Relaxed point defects in MgSnAsP (I212121)

Each is one defect in a periodic cell, named by the atoms that it adds and removes. Nearby atoms may have rearranged, and its site needn't be the most stable one. Unless it was free, the lattice is the bulk crystal's, which may come from another functional.

One interstitial Al atom (AlAs32Mg32P32Sn32, charge +2, atomic moments summing to 0.5 μB), relaxed in r2SCAN+rVV10:
129
Lattice="-11.8681 0 11.6742 11.8681 0 11.6742 0 12.0213 11.6742" pbc="T T T"
As -1.384 0.046 2.937
Sn -2.965 1.509 4.401
Mg -0.003 4.513 4.45
P -4.453 0.063 5.834
P 1.479 0.066 5.821
P -1.48 2.963 5.822
Sn -0.004 1.509 7.265
As -1.543 0.005 8.721
As 4.366 0.062 8.663
As -4.408 3.016 8.733
As 1.515 3.021 8.727
As -1.52 6.008 8.726
Sn -5.931 4.494 10.221
Sn -0.003 4.514 10.21
Mg -8.898 1.506 10.293
Mg -2.98 1.502 10.284
Mg 2.953 1.537 10.284
Mg 8.891 1.532 10.326
Mg -2.96 7.494 10.28
Mg 2.974 7.525 10.283
P 1.419 0.011 11.617
P -1.495 3.059 11.632
P 4.418 3.085 11.646
P -4.424 5.944 11.643
P 1.488 5.97 11.633
P -1.427 9.018 11.616
P -7.42 3.058 11.663
Mg -5.935 1.506 13.017
Mg -0.049 1.534 13.031
Mg 5.905 1.625 13.018
Mg -5.912 7.409 13.009
Mg 0.043 7.495 13.03
Sn -2.955 4.489 13.103
Sn 2.948 4.541 13.104
Sn -2.767 10.479 13.122
As -4.478 9.053 14.547
As -7.375 0.011 14.575
As -1.454 0.012 14.583
As -10.421 3.009 14.588
As -4.493 3.009 14.573
As 1.401 3.045 14.571
As 7.394 3.003 14.586
As -7.398 6.029 14.581
As -1.408 5.985 14.57
As 4.488 6.02 14.576
As 1.449 9.017 14.581
Sn -8.896 1.504 16.052
Sn -2.971 1.518 16.056
Sn 2.885 1.596 16.124
Mg -5.929 4.521 16.112
Mg 5.924 4.509 16.117
Sn -2.893 7.436 16.121
Sn -8.907 7.518 16.075
Sn 2.965 7.512 16.057
Sn 8.89 7.526 16.054
Mg 5.931 10.526 16.12
Mg -0.004 4.516 16.181
Mg -5.938 10.523 16.213
Mg 0.024 10.5 16.153
P -4.453 0.057 17.487
P 1.455 0.066 17.533
P -7.425 2.986 17.474
P -1.499 2.959 17.518
P 4.454 2.984 17.521
P -4.46 6.045 17.518
P 7.419 6.045 17.478
P -10.394 6.063 17.495
P 1.493 6.07 17.518
P -7.422 8.964 17.509
P -1.461 8.963 17.53
P 4.448 8.973 17.487
Mg 2.941 10.507 18.825
Sn -5.923 1.546 18.889
Mg -8.906 4.517 18.85
Mg -2.968 4.502 18.893
Mg 2.963 4.53 18.893
Mg 8.901 4.511 18.85
Sn 5.918 7.487 18.891
Mg -2.975 10.512 18.857
Sn -0.038 1.512 18.982
Sn 5.924 1.509 18.958
Sn -5.93 7.517 18.957
Sn 0.033 7.519 18.981
As 7.495 8.974 20.339
As -4.429 3 20.446
As 1.514 3.012 20.43
As -7.465 6.011 20.407
As -1.519 6.019 20.429
As 4.423 6.033 20.447
As -10.332 9.022 20.395
As -4.415 9.031 20.421
As -7.459 12.017 20.422
As 1.554 9.045 20.465
Sn 5.931 10.531 21.643
Sn -5.943 4.535 21.897
Sn -0.003 4.516 21.902
Sn -11.827 10.526 21.881
Sn -5.937 10.524 21.905
Sn -0.048 10.523 21.881
Mg -2.977 7.522 21.969
Mg 2.972 7.502 22.001
P -4.454 5.97 23.34
P -7.421 9.066 23.334
P -1.5 9.074 23.341
P -10.374 11.974 23.339
P -4.453 11.981 23.334
P -1.489 3.066 23.354
P 1.483 5.965 23.353
P 4.501 9.202 23.369
P 7.361 11.856 23.371
Mg 0.032 1.529 24.677
Mg -5.94 7.522 24.694
Mg -0.037 7.501 24.68
Sn -2.969 4.529 24.783
Sn 2.965 4.501 24.779
Sn -8.891 10.52 24.78
Sn -2.982 10.53 24.781
Al 5.931 10.529 24.803
Sn 2.761 10.574 24.798
As 4.47 11.998 26.226
As -1.452 6.022 26.265
As -4.498 9.018 26.25
As 1.38 8.983 26.287
Mg -0.029 10.549 27.829
P -1.485 8.963 29.171
Mg -2.945 10.546 30.5
Mg 2.969 10.537 30.532
Sn 0 7.519 30.612
As -1.559 12.008 32.141

One interstitial Cu atom (As12CuMg12P12Sn12, charge -1), relaxed in r2SCAN+rVV10:
49
Lattice="-2.967 -9.016 -5.8371 2.967 -9.016 5.8371 -11.8681 0 0" pbc="T T T"
Mg -2.873 -7.551 -4.6
Mg -8.864 -7.505 -4.454
Sn -5.984 -10.567 -4.395
Sn -11.797 -10.45 -4.434
As -4.368 -9.042 -3.062
As -13.351 -11.993 -2.988
As -1.519 -6.04 -2.982
As -10.275 -9.018 -2.891
As -7.398 -6.017 -2.914
As -7.475 -12.084 -2.847
Sn -11.863 -13.534 -1.5
Sn -5.881 -7.597 -1.452
Sn -11.835 -7.477 -1.483
Mg -3.021 -4.574 -1.489
Mg -8.898 -4.456 -1.451
Mg -2.944 -10.5 -1.449
Sn -5.888 -13.516 -1.335
Mg -8.945 -10.572 -1.307
P -1.435 -8.974 -0.073
P -10.377 -5.993 -0.063
P -1.467 -14.99 -0.047
P -10.428 -12.11 0.009
P -4.398 -12.013 0.01
P -7.45 -9.003 -0.035
P -4.385 -6.059 -0.016
P -7.39 -2.959 -0.022
P -4.468 -0.066 -0.01
P -7.384 -14.934 0.064
P -1.739 -3.266 0.149
Mg -5.932 -4.526 1.324
Sn -2.932 -13.532 1.417
Mg -5.995 -10.526 1.374
Mg 0.043 -10.47 1.354
Sn -2.919 -7.581 1.403
Sn -8.938 -7.529 1.358
Mg -0.002 -4.567 1.413
Sn -8.883 -13.467 1.49
Cu -2.994 -4.702 1.504
As -7.389 -6.025 2.846
As -1.432 -11.986 2.868
As -10.344 -9.027 2.887
As -4.486 -9.015 2.873
As -7.445 -11.924 2.977
As -1.427 -6.084 3.018
Sn -2.969 -10.522 4.368
Mg -5.809 -7.389 4.398
Mg 0.079 -7.627 4.483
Sn -8.977 -10.467 4.649
P -7.172 -8.95 5.758

One interstitial Cu atom (As12CuMg12P12Sn12, charge -3), loosely relaxed in r2SCAN+rVV10:
49
Lattice="-2.967 -9.016 -5.8371 2.967 -9.016 5.8371 -11.8681 0 0" pbc="T T T"
P -6.992 -8.602 -5.007
Cu -8.699 -10.056 -4.911
Mg -2.991 -7.588 -4.399
Sn -5.692 -10.531 -4.196
Mg -9.058 -7.443 -4.152
As -10.627 -9.354 -3.212
As -7.368 -12.075 -2.927
As -1.482 -6.043 -2.912
As -7.544 -5.887 -2.684
As -1.717 -12.093 -2.6
As -4.184 -9.104 -2.615
Mg -8.965 -10.521 -1.576
Sn -11.774 -7.63 -1.516
Sn -5.956 -7.559 -1.466
Mg -2.983 -4.463 -1.477
Sn -11.941 -13.654 -1.415
Sn -5.934 -13.622 -1.408
Mg -8.767 -4.174 -1.087
Mg -2.941 -10.622 -0.924
P -6.927 -2.513 -0.221
P -1.546 -15.26 -0.093
P -10.29 -12.174 -0.149
P -7.49 -9.04 -0.086
P -10.325 -6.04 -0.08
P -4.475 -6.009 -0.097
P -7.434 -15.099 0.008
P -1.474 -2.984 -0.009
P -1.419 -8.889 0.085
P -4.567 -12.232 0.153
Sn -9.325 -2.082 1.032
Mg 0.068 -10.644 1.185
Mg -5.902 -4.358 1.199
Sn -2.992 -13.778 1.397
Sn -8.879 -13.566 1.418
Mg -6.019 -10.534 1.363
Sn -8.9 -7.522 1.38
Sn -3.044 -7.443 1.388
Mg 0.078 -4.512 1.391
As -1.402 -12.187 2.598
As 1.381 -9.067 2.781
As -4.476 -9.046 2.802
As -7.355 -5.962 2.806
As -1.446 -6.06 2.902
As -7.39 -12.043 2.958
Sn -2.307 -10.116 3.995
Sn -8.974 -10.491 4.335
Mg -0.209 -7.804 4.429
Mg -5.955 -7.589 4.387
P -7.517 -9.056 5.78

One interstitial Cu atom (As12CuMg12P12Sn12, charge -2, atomic moments summing to 0.5 μB), loosely relaxed in r2SCAN+rVV10:
49
Lattice="-2.967 -9.016 -5.8371 2.967 -9.016 5.8371 -11.8681 0 0" pbc="T T T"
P -13.554 -9.059 -5.55
Mg -8.887 -7.512 -4.672
Sn -11.878 -10.535 -4.368
Sn -5.902 -10.465 -4.396
Mg -3.066 -7.377 -4.289
As -7.598 -5.917 -3.056
As -10.277 -8.977 -3.034
As -13.28 -5.899 -2.955
As -1.574 -12.063 -2.937
As -7.416 -11.939 -2.886
As -4.501 -8.929 -2.83
Sn -5.704 -13.377 -1.542
Sn -11.755 -7.441 -1.516
Sn -6.102 -7.36 -1.488
Sn -11.889 -13.485 -1.414
Mg -8.924 -10.463 -1.363
Mg -2.857 -10.399 -1.385
Mg -2.959 -4.487 -1.389
Mg -8.893 -4.353 -1.423
P -7.224 -15.067 -0.407
P -1.294 -8.89 -0.089
P -10.307 -5.956 -0.056
P -4.527 -5.995 -0.081
P -1.523 -14.952 0.008
P -10.373 -12.057 0.001
P -4.366 -11.905 0.019
P -7.46 -8.886 0.014
P -1.493 -2.928 -0.008
P -7.385 -3.07 0.157
Sn -3.613 -8.231 0.865
Sn -8.693 -13.525 1.309
Mg 0.017 -10.486 1.339
Mg -0.051 -4.558 1.31
Sn -2.983 -13.454 1.422
Mg -5.856 -10.351 1.361
Sn -8.947 -7.46 1.456
Mg -5.86 -4.585 1.526
As -1.615 -6.071 2.713
As -1.458 -11.973 2.916
As -7.382 -11.854 2.887
As 1.397 -8.959 2.936
As -7.407 -6.056 3.022
Cu -3.51 -7.252 3.368
As -4.802 -9.202 3.452
Sn -8.91 -10.436 4.433
Mg -0.083 -7.366 4.363
Sn -2.981 -10.602 4.543
Mg -6.18 -7.531 4.768
P -1.4 -9.064 5.77

One interstitial Cu atom (As32CuMg32P32Sn32, charge +1), relaxed in r2SCAN+rVV10:
129
Lattice="-11.8681 0 11.6742 11.8681 0 11.6742 0 12.0213 11.6742" pbc="T T T"
As -1.403 0.031 2.926
Sn -2.966 1.502 4.397
Sn 2.972 1.502 4.386
Mg 0.001 4.51 4.455
P -4.463 0.047 5.816
P 1.485 0.053 5.828
P -1.48 2.958 5.825
Sn 0 1.504 7.269
As -1.538 0.001 8.729
As 4.382 0.031 8.707
As -4.407 3.013 8.742
As 1.52 3.018 8.738
As -1.519 6.003 8.737
Sn -5.934 4.504 10.22
Sn 0 4.511 10.226
Sn 5.937 4.514 10.224
Mg -8.896 1.502 10.298
Mg -2.969 1.506 10.295
Mg 2.958 1.525 10.294
Mg 8.888 1.502 10.343
Mg -2.959 7.498 10.289
Mg 2.971 7.511 10.297
P -1.44 9.035 11.629
P -7.415 3.057 11.664
P -1.493 3.065 11.663
P 4.445 3.062 11.657
P -4.443 5.957 11.653
P 1.495 5.953 11.665
Mg -5.932 1.503 13.022
Mg -0.025 1.518 13.03
Mg 5.916 1.544 13.033
Mg 0.027 7.501 13.029
Sn -2.968 4.511 13.113
Sn 2.97 4.506 13.118
Sn -2.837 10.479 13.125
As -7.373 0.008 14.583
As -1.448 0.009 14.585
As 4.453 0.004 14.563
As -10.414 3.008 14.587
As -4.49 3.002 14.581
As 1.446 2.992 14.585
As 7.386 2.993 14.583
As -7.382 6.03 14.578
As -1.443 6.023 14.582
As 4.493 6.017 14.584
As -4.445 9.01 14.566
As 1.449 9.01 14.585
Sn -2.964 1.511 16.063
Sn 2.952 1.532 16.111
Mg -5.932 4.517 16.117
Mg 0.002 4.508 16.137
Mg 5.933 4.503 16.124
Sn -8.9 7.518 16.066
Sn -2.946 7.476 16.115
Sn 2.966 7.509 16.064
Sn 8.898 7.518 16.062
Mg -5.934 10.518 16.124
Mg 0.017 10.509 16.144
Mg 5.935 10.521 16.13
P 1.47 0.05 17.523
P -4.454 0.057 17.497
P -7.414 2.972 17.487
P -1.482 2.961 17.508
P 4.461 2.969 17.523
P -4.462 6.045 17.525
P -10.385 6.062 17.497
P 1.484 6.057 17.507
P 7.416 6.051 17.491
P -7.404 8.969 17.49
P -1.47 8.967 17.522
P 4.455 8.964 17.497
Mg 2.954 10.505 18.846
Sn -5.927 1.528 18.923
Mg -8.9 4.512 18.855
Mg -2.962 4.497 18.886
Mg 2.964 4.519 18.883
Mg 8.902 4.508 18.856
Sn 5.929 7.497 18.924
Mg -2.979 10.518 18.855
Sn -0.02 1.508 18.968
Sn 5.936 1.498 18.955
Sn -5.935 7.519 18.957
Sn 0.022 7.51 18.968
As -4.409 2.991 20.443
As 1.519 3.008 20.428
As -7.459 6.004 20.419
As -1.518 6.011 20.427
As 4.412 6.027 20.44
As -10.327 9.015 20.405
As -4.409 9.024 20.424
As 7.484 8.997 20.383
As -7.458 12.014 20.423
As 1.543 9.028 20.453
Sn 5.933 10.526 21.756
Sn 0 4.509 21.902
Sn -11.836 10.521 21.883
Sn -5.934 10.519 21.904
Sn -0.031 10.518 21.883
Mg -2.97 7.515 21.973
Mg 2.982 7.512 22.013
P -4.451 5.963 23.341
P -7.419 9.064 23.339
P -1.494 9.071 23.341
P -10.373 11.969 23.341
P -4.448 11.975 23.338
P 1.441 12.006 23.304
P -1.482 3.058 23.352
P 1.482 5.96 23.35
P 4.47 9.148 23.381
P 7.395 11.895 23.39
Cu 5.962 10.474 24.611
Mg 0.027 1.518 24.69
Mg -5.935 7.516 24.699
Mg -0.024 7.503 24.69
Mg 5.955 7.477 24.699
Sn -2.968 4.513 24.784
Sn 2.971 4.508 24.781
Sn -8.893 10.516 24.787
Sn -2.973 10.524 24.786
Sn 2.843 10.563 24.797
As -1.451 6.014 26.263
As -4.493 9.012 26.258
As 1.406 8.992 26.272
Mg -0.015 10.532 27.817
P -1.482 8.967 29.176
Mg -2.953 10.537 30.519
Mg 2.98 10.519 30.529
Sn 0.002 7.515 30.616
As -1.541 12.012 32.127

One interstitial Cu atom (As32CuMg32P32Sn32, atomic moments summing to 0.5 μB), relaxed in r2SCAN+rVV10:
129
Lattice="-11.8681 0 11.6742 11.8681 0 11.6742 0 12.0213 11.6742" pbc="T T T"
As -1.429 0.021 2.934
Sn -2.967 1.504 4.411
Sn 2.966 1.503 4.404
Mg -0.006 4.508 4.476
P -4.449 0.024 5.824
P 1.48 0.052 5.847
P -1.484 2.958 5.849
Sn -5.927 1.483 7.283
Sn -0.001 1.507 7.292
Sn 5.933 1.499 7.29
As -1.517 5.988 8.742
As -4.423 2.992 8.758
As 1.528 3.012 8.763
Sn -0.001 4.507 10.239
Sn 5.927 4.506 10.246
Mg -2.978 7.506 10.241
Mg -8.907 1.496 10.321
Mg -2.977 1.494 10.301
Mg 2.965 1.502 10.314
Mg 8.909 1.508 10.297
Sn -5.926 4.506 10.263
Mg 2.954 7.519 10.322
Sn -0.026 10.501 10.271
P -7.436 3.048 11.696
P -1.467 3.024 11.666
P 4.441 3.053 11.686
P -4.381 6.015 11.727
P 1.475 5.957 11.688
P -1.579 8.983 11.741
Mg -5.953 1.491 13.04
Mg 5.923 1.513 13.049
Mg 0.006 1.488 13.05
Sn -2.968 4.436 13.122
Sn -8.902 4.502 13.128
Sn 2.962 4.504 13.13
Sn 8.902 4.504 13.13
Cu -2.942 7.47 13.119
Mg 0.019 7.503 13.061
As -1.445 0.001 14.609
As 4.495 0.003 14.604
As -10.428 3.004 14.607
As -4.513 2.98 14.611
As 1.441 2.994 14.603
As 7.375 3 14.607
As -7.379 6.012 14.605
As -1.476 6.009 14.623
As 4.484 6.014 14.604
As -4.455 9 14.609
As 1.443 9.012 14.607
Sn -2.971 1.498 16.086
Sn 2.966 1.497 16.089
Sn -8.901 7.512 16.085
Sn 2.962 7.51 16.086
Sn 8.899 7.511 16.085
Mg -5.94 4.507 16.153
Mg 0.021 4.501 16.162
Mg 5.925 4.503 16.155
Sn -2.965 7.514 16.191
Mg -5.95 10.507 16.153
Mg 0.004 10.521 16.151
Mg 5.936 10.513 16.152
P -4.455 0.043 17.523
P 1.478 0.051 17.528
P 4.452 2.946 17.527
P -7.417 2.954 17.521
P -1.491 2.976 17.5
P -10.388 6.054 17.515
P 1.483 6.056 17.529
P 7.41 6.056 17.52
P -7.421 8.967 17.528
P 4.449 8.966 17.517
P -4.476 6.043 17.561
P -1.457 8.986 17.562
Mg -8.9 4.51 18.877
Mg -2.96 4.501 18.896
Mg 2.971 4.501 18.892
Mg 8.884 4.491 18.879
Mg -2.976 10.526 18.898
Mg 2.963 10.516 18.875
Sn -0.015 1.513 18.957
Sn -11.859 7.514 18.962
Sn -5.953 7.519 18.989
Sn 0.018 7.508 18.99
Sn 5.921 7.506 18.962
As -1.516 0.005 20.433
As -4.416 3.009 20.44
As 1.523 3.002 20.439
As -1.52 6.006 20.45
As 4.41 6.004 20.446
As -10.351 9.016 20.447
As 7.444 9.035 20.416
As -7.463 12.016 20.44
As -1.519 12.018 20.441
As 4.401 12.016 20.434
As -7.475 6.007 20.453
As -4.415 9.019 20.451
As 1.54 9.021 20.455
Sn 0.004 4.501 21.921
Sn -5.942 10.521 21.923
Sn 0.003 10.519 21.921
Sn 5.929 10.521 21.911
Mg -2.968 7.512 21.997
Mg 2.976 7.504 21.997
P 7.397 12.002 23.338
P -1.485 3.051 23.359
P -4.452 5.955 23.361
P 1.484 5.958 23.362
P -7.42 9.063 23.363
P -1.485 9.068 23.361
P 4.455 9.068 23.361
P -10.375 11.967 23.37
P -4.452 11.972 23.361
P 1.49 11.971 23.361
Mg 0.014 1.507 24.712
Mg -5.937 7.509 24.719
Mg -0.001 7.512 24.718
Mg 5.912 7.516 24.725
Sn -8.904 10.521 24.801
Sn -2.97 10.519 24.805
Sn 2.969 10.52 24.805
Sn 8.893 10.584 24.795
As -1.447 6.016 26.276
As -4.491 9.007 26.276
As 1.446 9.009 26.275
As -7.378 12.017 26.285
Mg 0.004 10.516 27.83
P -1.481 8.964 29.196
Mg -2.955 10.532 30.553
Mg 2.956 10.516 30.567

One interstitial Fe atom (As12FeMg12P12Sn12, charge +2, atomic moments summing to 3.5 μB), loosely relaxed in r2SCAN+rVV10:
49
Lattice="-2.967 -9.016 -5.8371 2.967 -9.016 5.8371 -11.8681 0 0" pbc="T T T"
Mg -2.982 -7.473 -4.473
Sn -5.746 -10.559 -4.402
Sn -12.097 -10.484 -4.409
Fe -8.754 -10.499 -4.358
Mg -8.922 -7.419 -4.445
As -7.395 -12.03 -2.971
As -10.401 -9.091 -3.005
As -1.59 -12.069 -2.892
As -4.38 -8.984 -2.891
As -13.338 -6.037 -2.935
As -7.469 -5.98 -2.875
Sn -5.907 -13.576 -1.386
Sn -11.867 -13.526 -1.432
Sn -11.818 -7.474 -1.411
Sn -5.968 -7.534 -1.432
Mg -2.967 -4.559 -1.393
Mg -8.913 -10.535 -1.341
Mg -2.969 -10.517 -1.341
Mg -8.832 -4.456 -1.278
P -1.451 -3.013 -0.067
P -7.451 -14.983 -0.009
P -1.497 -14.959 0.018
P -10.366 -12.089 0.006
P -4.471 -12.057 0.006
P -7.455 -8.981 0
P -1.446 -8.97 -0.029
P -4.447 -6.088 -0.035
P -10.331 -6.047 0.015
P -7.339 -2.793 0.133
P -4.483 -0.114 0.064
Mg -5.97 -10.524 1.349
Mg 0.008 -10.528 1.334
Mg -5.926 -4.606 1.35
Sn -2.995 -13.524 1.437
Sn -2.949 -7.518 1.398
Mg -0.011 -4.55 1.352
Sn -8.869 -13.511 1.47
Sn -8.92 -7.534 1.47
As -1.428 -12.049 2.892
As -4.519 -8.98 2.863
As 1.377 -9.016 2.923
As -7.397 -6.018 2.924
As -1.461 -6.029 2.916
As -7.337 -12.017 2.956
Sn -2.974 -10.497 4.244
Sn -8.932 -10.521 4.337
Mg -5.95 -7.514 4.468
Mg 0.001 -7.476 4.502
P -7.516 -9.023 5.773

One interstitial Fe atom (As12FeMg12P12Sn12, charge +4, atomic moments summing to 3.6 μB), relaxed in r2SCAN+rVV10:
49
Lattice="-2.967 -9.016 -5.8371 2.967 -9.016 5.8371 -11.8681 0 0" pbc="T T T"
Mg -2.959 -7.474 -4.556
Mg -8.857 -7.505 -4.457
Sn -11.845 -10.513 -4.414
Sn -5.893 -10.286 -4.384
As -7.33 -12.076 -3.007
As -10.311 -9.031 -2.961
As -13.346 -6.068 -2.975
As -1.486 -12.008 -2.925
As -4.296 -8.941 -2.864
As -7.418 -5.979 -2.924
Mg -2.921 -4.509 -1.563
Sn -11.83 -13.521 -1.487
Sn -11.825 -7.524 -1.481
Sn -5.917 -7.451 -1.453
Mg -8.864 -10.474 -1.4
Mg -2.937 -10.547 -1.357
Mg -8.863 -4.502 -1.354
Sn -5.92 -13.526 -1.274
P -1.468 -14.949 -0.052
P -10.301 -12.092 -0.083
P -7.417 -15.03 0.019
P -4.423 -12.05 0.047
P -7.331 -8.972 -0.022
P -1.43 -8.994 -0.049
P -10.333 -6.114 -0.034
P -7.396 -2.941 -0.02
P -10.426 -0.109 0
P -4.308 -5.996 0.101
P -1.578 -2.996 0.092
Mg 0.06 -10.553 1.269
Fe -2.945 -4.458 1.348
Mg 0.186 -4.488 1.306
Sn -8.892 -13.53 1.414
Sn -2.915 -13.518 1.432
Mg -5.93 -10.511 1.402
Sn -8.867 -7.56 1.416
Mg -6.059 -4.506 1.374
Sn -2.925 -7.673 1.453
As -1.507 -5.903 2.811
As -7.376 -12.081 2.921
As -1.41 -11.989 2.863
As 1.421 -9.056 2.872
As -7.366 -6.082 2.918
As -4.484 -9.05 2.973
Sn -8.875 -10.523 4.32
Sn -2.917 -10.536 4.395
Mg 0.073 -7.444 4.391
Mg -5.947 -7.541 4.498
P -1.455 -8.992 5.76

One interstitial Fe atom (As12FeMg12P12Sn12, atomic moments summing to 2 μB), loosely relaxed in r2SCAN+rVV10:
49
Lattice="-2.967 -9.016 -5.8371 2.967 -9.016 5.8371 -11.8681 0 0" pbc="T T T"
Mg -8.914 -7.512 -4.475
Sn -11.955 -10.557 -4.361
Sn -5.841 -10.528 -4.431
Mg -2.968 -7.52 -4.443
As -10.362 -9.047 -2.952
As -7.486 -11.973 -2.942
As -4.376 -9.043 -2.883
As -7.462 -6.025 -2.91
As -1.517 -6.007 -2.901
As -1.55 -12.074 -2.847
Sn -5.972 -13.554 -1.471
Sn -5.933 -7.54 -1.456
Sn -11.829 -13.547 -1.416
Mg -8.925 -10.513 -1.355
Sn -11.843 -7.504 -1.433
Mg -2.987 -4.491 -1.363
Mg -2.969 -10.546 -1.311
Mg -8.805 -4.496 -1.301
P -7.432 -14.999 0.009
P -1.458 -15.021 -0.017
P -10.351 -12.085 0.017
P -4.48 -12.117 -0.019
P -7.421 -8.981 -0.013
P -1.467 -8.972 -0.004
P -10.345 -6.051 0.004
P -4.454 -6.074 -0.025
P -1.439 -2.991 -0.025
P -10.412 -0.06 0.016
P -7.364 -2.909 0.095
Fe -5.494 -1.647 0.856
Mg -5.959 -10.563 1.326
Mg 0.01 -10.538 1.329
Sn -2.984 -13.584 1.386
Sn -8.882 -7.524 1.44
Sn -2.975 -7.529 1.408
Mg -5.929 -4.577 1.381
Mg 0.02 -4.529 1.367
Sn -8.877 -13.537 1.47
As -1.434 -12.083 2.82
As 1.46 -9.052 2.885
As -4.536 -9.024 2.855
As -1.468 -6.02 2.881
As -7.329 -12.048 2.952
As -7.357 -6.056 2.953
Sn -2.94 -10.519 4.218
Sn -8.88 -10.533 4.38
Mg 0.059 -7.481 4.39
Mg -5.922 -7.563 4.512
P -1.42 -8.958 5.792

One interstitial Fe atom (As12FeMg12P12Sn12, charge -2, atomic moments summing to 3.3 μB), loosely relaxed in r2SCAN+rVV10:
49
Lattice="-2.967 -9.016 -5.8371 2.967 -9.016 5.8371 -11.8681 0 0" pbc="T T T"
Mg -8.747 -7.494 -4.738
Sn -12.035 -10.679 -4.482
Mg -2.924 -7.444 -4.352
Sn -5.67 -10.462 -4.342
As -10.132 -9.258 -3.535
As -7.448 -11.888 -2.997
As -7.473 -6.074 -2.992
As -1.652 -12.007 -2.76
As -13.138 -6.202 -2.783
As -4.247 -8.979 -2.734
Sn -5.958 -13.444 -1.463
Mg -9.063 -10.422 -1.489
Sn -5.952 -7.519 -1.452
Sn -11.873 -13.518 -1.439
Mg -2.853 -4.656 -1.392
Mg -8.837 -4.54 -1.389
Sn -11.534 -7.856 -1.242
Mg -2.923 -10.469 -1.107
P -7.512 -8.96 -0.098
P -4.154 -0.118 -0.07
P -1.447 -15.053 -0.037
P -7.402 -14.914 -0.005
P -10.364 -12.075 -0.012
P -4.51 -6.011 -0.026
P -7.386 -2.964 -0.05
P -1.43 -3.025 -0.01
P -4.466 -12.091 0.073
P -10.3 -5.961 0.089
P -10.546 -0.081 0.05
P -1.587 -8.858 0.231
Fe -5.728 -1.534 0.829
Mg -6.046 -10.501 1.294
Mg -0.062 -10.548 1.324
Sn -2.924 -13.601 1.407
Mg -5.964 -4.525 1.378
Mg 0.005 -4.548 1.439
Sn -8.909 -13.554 1.512
Sn -8.832 -7.455 1.459
Sn -3.209 -7.52 1.534
As -10.406 -9.041 2.808
As -1.334 -12.213 2.863
As -7.352 -12.02 2.927
As -4.854 -8.931 2.929
As -1.557 -6.032 2.928
As -7.308 -6.026 3.022
Sn -2.937 -10.463 4.071
Mg 0.068 -7.498 4.335
Sn -8.939 -10.534 4.352
Mg -6.006 -7.522 4.693

One interstitial Fe atom (As12FeMg12P12Sn12, charge -4), loosely relaxed in r2SCAN+rVV10:
49
Lattice="-2.967 -9.016 -5.8371 2.967 -9.016 5.8371 -11.8681 0 0" pbc="T T T"
P -13.431 -9.067 -5.726
Mg -8.856 -7.552 -4.566
Sn -6.047 -10.589 -4.462
Sn -11.93 -10.7 -4.416
Mg -3.002 -7.521 -4.324
As -9.832 -9.573 -3.366
As -7.863 -11.737 -2.942
As -4.489 -9.125 -2.89
As -7.492 -6.048 -2.91
As -1.616 -12.057 -2.741
As -1.537 -6.046 -2.748
Sn -6.197 -13.432 -1.49
Sn -11.657 -7.733 -1.508
Sn -11.846 -13.505 -1.353
Sn -5.94 -7.528 -1.441
Mg -8.769 -4.457 -1.268
Mg -2.989 -4.445 -1.301
Mg -3.041 -10.526 -1.203
Mg -9.01 -10.393 -1.085
P -7.278 -2.804 -0.128
P -1.445 -15.07 -0.006
P -4.518 -12.17 0.028
P -1.58 -8.893 0.045
P -10.341 -5.982 0.044
P -4.507 -6.009 -0.001
P -1.422 -2.973 0.047
P -7.487 -15.024 0.132
P -10.404 -12.068 0.141
P -7.391 -8.902 0.105
Fe -5.561 -1.515 0.72
Mg -0.092 -10.448 1.329
Mg -5.988 -4.407 1.294
Sn -2.975 -13.595 1.391
Mg -5.946 -10.583 1.377
Sn -3.057 -7.492 1.472
Sn -8.856 -7.386 1.499
Mg -0.004 -4.559 1.45
Sn -8.966 -13.584 1.577
As -1.369 -12.105 2.784
As -10.38 -9.017 2.845
As -4.602 -9.012 2.917
As -7.369 -12.049 2.982
As -7.29 -5.951 3.006
As -1.58 -5.976 2.951
Sn -2.691 -10.323 4.081
Mg 0.054 -7.449 4.315
Sn -8.904 -10.501 4.426
Mg -5.963 -7.567 4.615
P -1.358 -8.884 5.691

One interstitial Fe atom (As12FeMg12P12Sn12, charge -3, atomic moments summing to 1.5 μB), loosely relaxed in r2SCAN+rVV10:
49
Lattice="-2.967 -9.016 -5.8371 2.967 -9.016 5.8371 -11.8681 0 0" pbc="T T T"
P -13.41 -9.062 -5.737
Mg -8.841 -7.564 -4.602
Sn -11.893 -10.678 -4.432
Sn -5.996 -10.519 -4.412
Mg -2.968 -7.496 -4.337
As -9.828 -9.557 -3.367
As -4.433 -9.072 -2.863
As -7.501 -6.063 -2.943
As -1.598 -12.007 -2.755
As -7.718 -11.848 -2.845
As -1.512 -6.033 -2.749
Sn -6.092 -13.488 -1.497
Sn -11.64 -7.714 -1.475
Sn -11.872 -13.487 -1.361
Sn -5.951 -7.518 -1.443
Mg -8.825 -4.508 -1.318
Mg -2.997 -4.445 -1.33
Mg -3.015 -10.499 -1.203
Mg -9.025 -10.421 -1.127
P -7.285 -2.943 -0.1
P -1.451 -15.044 0.008
P -4.527 -12.138 0.016
P -4.493 -6.017 -0.004
P -1.462 -2.955 0.045
P -7.454 -14.982 0.1
P -10.425 -12.064 0.138
P -7.438 -8.894 0.066
P -1.561 -8.887 0.068
P -10.376 -5.95 0.076
Fe -5.519 -1.573 0.747
Sn -2.992 -13.585 1.392
Mg -5.991 -10.552 1.35
Mg -0.092 -10.455 1.355
Mg -5.938 -4.479 1.378
Sn -3.054 -7.501 1.461
Sn -8.886 -7.382 1.487
Mg -0.009 -4.496 1.455
Sn -8.957 -13.565 1.564
As -1.438 -12.076 2.808
As -10.378 -9.019 2.851
As -4.668 -8.962 2.898
As -1.53 -6 2.932
As -7.375 -12.031 2.972
As -7.333 -5.964 3.019
Sn -2.909 -10.417 4.105
Mg 0.088 -7.45 4.337
Sn -8.907 -10.494 4.434
Mg -5.978 -7.518 4.617
P -1.363 -8.957 5.616
